Relaxed surfaces of GaP3O9 (Cc)

Miller indices refer to the conventional cell with roughly a = 13.0 Å, b = 6.4 Å, c = 9.3 Å, beta = 127.3°. A slab's termination, or an adsorbate's site, needn't be the most stable one. Unless it was free, the lattice is the bulk crystal's, which may come from another functional.

A (110) slab (4 Ga, 36 O and 12 P atoms), relaxed in r2SCAN with the first 20 atoms held:
52
Lattice="7.2474 0 0 -2.2643 7.8881 0 0 0 24.7977" pbc="T T F"
P 3.298 6.625 10.367
P 4.716 3.899 10.582
Ga 0.325 5.305 10.574
O 1.202 1.474 10.718
O -0.722 6.887 11.025
O -1.161 4.159 11.107
O 3.82 3.078 11.438
P 1.646 0.32 11.698
O 3.579 6.896 11.906
O 2.941 0.627 12.368
O 0.925 5.146 12.43
O 0.497 0.428 12.774
O 5.453 1.346 12.869
P 6.224 0.079 13.015
Ga 3.729 2.215 13.184
O 1.927 2.942 13.256
P 1.192 4.197 13.547
O 4.615 3.777 13.955
O -0.139 3.727 14.274
O 3.878 7.228 14.298
O -0.794 5.31 6.077
O 3.559 3.532 7.088
O 5.058 7.174 7.085
P -1.183 6.035 7.27
O 4.858 1.342 7.539
Ga 6.468 0.631 8.016
P 4.034 2.546 8.039
O 0.431 1.937 8.362
O -0.67 5.805 8.637
O 2.843 1.881 8.924
O 4.957 3.161 9.189
P 1.419 2.352 9.439
O 3.974 7.741 9.635
O 1.337 3.803 9.763
O 4.035 5.26 10.075
O 1.847 6.454 10.058
O 2.039 4.999 14.588
O 3.254 1.356 14.779
P 5.69 4.018 14.992
O -1.444 5.448 15.461
O 1.47 7.032 15.7
P 2.981 0.484 15.96
Ga 4.792 7.003 16.005
O 5.521 2.937 16.082
P 1.986 5.577 16.122
O 1.531 0.164 16.245
O 3.431 5.777 16.541
O 6.175 0.622 16.675
O 1.08 4.797 16.942
O 3.76 1.214 17.134
P 5.333 1.741 17.241
O 5.536 2.308 18.55

A (010) slab (8 Ga, 72 O and 24 P atoms), relaxed in r2SCAN with the first 66 atoms held:
104
Lattice="9.3302 0 0 1.5888 10.4481 0 0 0 31.1713" pbc="T T F"
P 3.492 3.804 11.333
P 6.609 1.428 11.437
O 7.561 0.285 11.522
O 2.581 4.908 11.753
O 6.882 6.968 11.875
O 4.666 8.145 12.171
Ga 9.324 0.014 12.313
Ga 10.118 5.238 12.454
O 3.871 2.921 12.596
O 6.087 1.744 12.892
O 3.376 10.132 13.015
O 8.355 5.509 13.245
P 7.404 6.652 13.33
O 8.976 1.606 13.374
P 4.286 9.028 13.435
O 8.142 8.01 13.648
P 4.98 2.555 13.673
O 0.974 3.764 13.727
O 1.566 6.477 13.743
O 10.196 9.405 13.807
O 5.639 3.764 14.243
O 6.231 6.477 14.227
O 5.531 9.405 14.162
P 9.645 2.555 14.297
O 3.477 8.01 14.322
P 8.952 9.028 14.535
O 4.311 1.606 14.596
P 2.739 6.652 14.639
O 3.69 5.509 14.724
O 8.041 10.132 14.955
O 1.422 1.744 15.077
O 8.536 2.921 15.373
Ga 5.453 5.238 15.515
Ga 4.659 0.014 15.656
O 9.331 8.145 15.798
O 2.216 6.968 16.094
O 7.246 4.908 16.217
O 2.896 0.285 16.447
P 1.944 1.428 16.532
P 8.157 3.804 16.636
O 5.106 6.83 16.575
O 2.683 2.786 16.85
O 5.437 1.253 16.945
P 10.439 7.779 16.875
O 6.433 8.988 16.929
O 4.736 4.181 17.009
O 0.772 1.253 17.428
O 9.402 4.181 17.364
O 1.768 8.988 17.444
O 7.348 2.786 17.523
P 5.774 7.779 17.498
P 3.492 3.804 17.737
P 6.609 1.428 17.841
O 9.771 6.83 17.798
O 7.561 0.285 17.926
O 2.581 4.908 18.156
O 6.882 6.968 18.279
O 4.666 8.145 18.575
Ga 9.324 0.014 18.717
Ga 10.118 5.238 18.858
O 3.871 2.921 19
O 6.087 1.744 19.296
O 3.376 10.132 19.419
O 8.355 5.509 19.649
P 7.404 6.652 19.734
P 4.286 9.028 19.838
O 9.428 3.143 6.661
P 9.796 3.459 8.027
O 1.249 1.996 8.602
O 1.242 4.563 8.593
O 8.475 3.176 9.014
O 2.721 0.34 9.532
P 1.747 1.506 9.932
O 5.084 7.061 9.958
Ga 5.927 10.444 10.009
O 7.255 5.137 10.122
P 8.105 3.981 10.295
O 5.46 1.274 10.461
O 4.642 4.049 10.493
O 2.51 2.58 10.734
O 0.683 0.846 10.795
O 6.57 9.007 10.763
O 7.315 2.747 11.102
P 5.756 7.702 11.054
O 9.37 4.149 11.163
O 10.164 9.373 20.009
P 4.962 2.478 20.117
O 8.11 7.971 20.069
O 5.776 3.783 20.408
O 1.477 6.07 20.377
O 3.305 7.804 20.437
O 6.254 6.498 20.711
O 5.436 9.273 20.678
P 8.899 9.205 20.877
O 8.05 10.362 21.05
O 4.29 1.837 21.213
Ga 5.133 5.22 21.162
P 2.541 6.73 21.24
O 3.516 5.564 21.639
O 9.27 8.4 22.157
O 2.044 7.22 22.57
O 2.036 9.787 22.578
P 10.591 8.683 23.145
O 10.222 8.367 24.51

A (110) slab (4 Ga, 36 O and 12 P atoms), relaxed in r2SCAN with the first 22 atoms held:
52
Lattice="7.2474 0 0 -2.2643 7.8881 0 0 0 26.7277" pbc="T T F"
O -0.722 6.887 11.025
O -1.161 4.159 11.107
O 3.82 3.078 11.438
P 1.646 0.32 11.698
O 3.579 6.896 11.906
O 2.941 0.627 12.368
O 0.925 5.146 12.43
O 0.497 0.428 12.774
O 5.453 1.346 12.869
P 6.224 0.079 13.015
Ga 3.729 2.215 13.184
O 1.927 2.942 13.256
P 1.192 4.197 13.547
O 4.615 3.777 13.955
O -0.139 3.727 14.274
O 3.878 7.228 14.298
O 2.024 4.982 14.636
P 5.711 4.161 14.889
O 3.448 1.545 15.01
O -1.465 5.588 15.313
O 1.266 0.374 15.609
O 1.162 7.017 15.603
O 3.58 3.213 6.975
O 4.715 1.13 7.687
P 3.981 2.357 8.117
O 0.303 2.027 8.404
O 2.776 1.951 9.068
O 4.891 3.203 9.157
P 1.275 2.378 9.422
O 3.868 7.727 9.527
O 1.318 3.826 9.911
O 4.002 5.251 10.142
O 1.777 6.429 10.183
P 3.258 6.66 10.318
P 4.703 3.897 10.545
Ga 0.368 5.264 10.662
O 1.16 1.489 10.777
P 2.753 0.53 15.841
Ga 4.743 7.122 15.856
P 1.93 5.723 16.026
O 5.632 3.239 16.198
O 6.076 0.744 16.583
O 3.311 5.991 16.557
O 1.008 4.992 16.955
P 6.097 2.104 17.205
O 3.064 0.742 17.371
O 0.147 2.473 17.846
O 2.832 3.197 17.88
O 4.99 2.119 18.312
P 3.397 1.907 18.454
Ga 1.208 3.921 18.543
O 3.04 1.455 19.783

A (110) slab (4 Ga, 36 O and 12 P atoms), relaxed in r2SCAN with the first 22 atoms held:
52
Lattice="7.2474 0 0 -2.2643 7.8881 0 0 0 26.7277" pbc="T T F"
O -0.722 6.887 11.025
O -1.161 4.159 11.107
O 3.82 3.078 11.438
P 1.646 0.32 11.698
O 3.579 6.896 11.906
O 2.941 0.627 12.368
O 0.925 5.146 12.43
O 0.497 0.428 12.774
O 5.453 1.346 12.869
P 6.224 0.079 13.015
Ga 3.729 2.215 13.184
O 1.927 2.942 13.256
P 1.192 4.197 13.547
O 4.615 3.777 13.955
O -0.139 3.727 14.274
O 3.878 7.228 14.298
O 2.024 4.982 14.636
P 5.711 4.161 14.889
O 3.448 1.545 15.01
O -1.465 5.588 15.313
O 1.266 0.374 15.609
O 1.162 7.017 15.603
O 3.53 3.314 7.013
O 4.689 1.194 7.612
P 3.964 2.401 8.098
O 0.303 2.023 8.402
O 2.777 1.959 9.065
O 4.895 3.2 9.16
P 1.279 2.375 9.42
O 3.871 7.725 9.527
O 1.306 3.825 9.9
O 3.998 5.248 10.143
O 1.777 6.428 10.183
P 3.259 6.662 10.315
P 4.703 3.898 10.545
Ga 0.366 5.268 10.663
O 1.161 1.489 10.774
P 2.753 0.53 15.84
Ga 4.743 7.122 15.855
P 1.93 5.723 16.026
O 5.633 3.24 16.199
O 6.076 0.744 16.583
O 3.311 5.991 16.557
O 1.008 4.993 16.955
P 6.097 2.104 17.205
O 3.064 0.742 17.371
O 0.147 2.472 17.846
O 2.832 3.197 17.878
O 4.99 2.119 18.312
P 3.397 1.907 18.453
Ga 1.209 3.921 18.541
O 3.039 1.457 19.783

A (10-1) slab (6 Ga, 54 O and 18 P atoms), relaxed in r2SCAN with the first 32 atoms held:
78
Lattice="6.4036 0 0 0 10.5682 0 0 0 28.4423" pbc="T T F"
O 5.015 1.113 11.582
O 4.59 6.397 11.582
O 0.611 2.346 12.215
O 0.177 5.021 12.248
O 2.591 7.631 12.215
O 3.024 10.305 12.248
P 6.092 1.308 12.733
P 3.514 6.592 12.733
Ga 1.671 3.869 12.798
Ga 1.53 9.153 12.798
O 0.258 0.014 13.203
O 2.944 5.298 13.203
O 2.96 2.526 13.381
O 0.242 7.81 13.381
O 5.311 1.943 13.95
O 4.294 7.227 13.95
P 3.856 2.177 14.514
P 5.749 7.461 14.514
O 0.97 3.926 14.62
O 2.232 9.21 14.62
O 3.539 0.723 15.039
O 6.067 6.007 15.039
O 3.941 3.164 15.626
O 5.664 8.448 15.626
P 0.55 4.879 15.687
P 2.652 10.163 15.687
O 1.388 0.412 16.194
O 1.813 5.696 16.194
O 5.792 1.645 16.827
O 3.813 6.929 16.827
O 6.226 4.32 16.86
O 3.379 9.604 16.86
O 1.089 1.591 6.912
O 2.113 6.875 6.912
O 5.708 3.29 7.637
O 3.897 8.574 7.637
P 0.083 1.977 7.885
P 3.119 7.261 7.885
O 5.461 0.882 8.32
O 4.144 6.166 8.32
Ga 4.524 4.384 8.485
Ga 5.081 9.668 8.485
O 3.069 3.259 8.638
O 0.133 8.543 8.638
O 0.85 2.32 9.372
O 2.352 7.604 9.372
P 2.271 2.746 9.814
P 0.93 8.03 9.814
O 5.366 4.507 10.144
O 4.239 9.791 10.144
O 2.919 1.342 10.277
O 0.282 6.627 10.277
O 2.312 3.733 10.946
O 0.89 9.018 10.946
P 3.756 0.289 11.079
P 5.849 5.573 11.079
P 0.289 0.574 17.318
P 2.913 5.858 17.318
Ga 4.796 3.169 17.512
Ga 4.809 8.453 17.512
O 3.476 4.567 17.805
O 6.129 9.851 17.805
O 1.063 1.261 18.474
O 3.541 1.895 18.523
O 2.139 6.545 18.474
O 6.064 7.179 18.523
O 5.852 3.468 19.199
O 3.754 8.752 19.199
P 2.323 1.581 19.335
P 0.878 6.865 19.335
O 2.445 0.242 20.142
O 1.809 2.87 20.084
O 0.757 5.526 20.142
O 1.392 8.154 20.084
P 0.362 3.821 20.331
P 2.84 9.106 20.331
O 0.043 3.692 21.731
O 3.159 8.976 21.731

A (111) slab (6 Ga, 54 O and 18 P atoms), relaxed in r2SCAN with the first 31 atoms held:
78
Lattice="7.2474 0 0 2.1541 11.1094 0 0 0 26.1738" pbc="T T F"
O 8.172 7.432 10.847
O 6.277 1.324 10.987
O 3.82 5.143 10.999
O 1.202 3.392 11.16
O 3.878 10.163 11.451
O 4.095 0.598 12.084
P 5.562 0.837 12.2
P 8.44 7.155 12.286
O 1.543 1.388 12.644
P 1.646 2.869 12.581
O 1.927 5.919 12.649
O 8.41 10.621 12.691
O 4.615 6.989 12.848
O 2.024 8.373 12.849
Ga 3.729 5.25 12.944
O 2.941 3.466 13.013
Ga 4.744 10.898 13.029
O 5.453 4.338 13.097
O 7.108 7.102 13.15
O 5.783 9.234 13.14
O 5.844 1.829 13.407
O 7.745 3.492 13.465
P 5.711 7.783 13.472
P 1.887 9.677 13.727
P 6.224 3.307 13.847
O 3.257 10.162 14.056
O 3.189 0.562 14.723
O 3.448 5.564 14.864
O 8.239 9.383 14.876
O 5.621 7.632 15.037
O 6.143 3.293 15.327
O 3.497 3.263 7.014
O 3.916 8.337 7.24
O 1.797 7.268 8.22
P 4.014 2.887 8.313
P 3.261 7.636 8.334
O 4.877 1.643 8.478
P 6.502 9.508 8.604
O 6.513 8.012 8.696
O 4.022 6.286 8.753
O 7.574 2.486 8.937
O 7.766 10.267 8.913
O 4.909 4.016 9.031
O 1.291 4.796 9.127
Ga 6.475 0.942 9.189
O 2.972 10.961 9.193
Ga 7.708 6.52 9.301
O 2.799 2.733 9.413
O 5.311 10.175 9.407
P 1.359 3.363 9.585
O 3.42 8.493 9.723
P 4.713 5.361 9.82
P 3.811 9.996 9.978
O 6.119 5.832 10.09
O 1.203 4.875 15.911
P 2.615 5.366 16.104
P 3.385 0.685 16.214
O 3.865 2.18 16.436
O 6.857 0.452 16.596
P 5.953 7.389 16.597
O 2.489 6.793 16.734
Ga 8.138 9.864 16.734
Ga 6.914 4.111 16.822
O 6.089 5.912 16.819
O 6.492 10.796 16.81
O 2.054 0.5 16.989
O 7.129 8.212 17.008
O 0.784 2.627 17.196
O 3.383 4.514 17.155
O 4.653 7.995 17.215
P 0.647 1.136 17.505
O 2.442 9.104 17.489
P 4.037 3.149 17.745
P 3.143 7.796 17.813
O 5.507 3.479 17.894
O 0.454 0.789 18.938
O 3.308 2.631 18.89
O 3.18 7.254 19.156
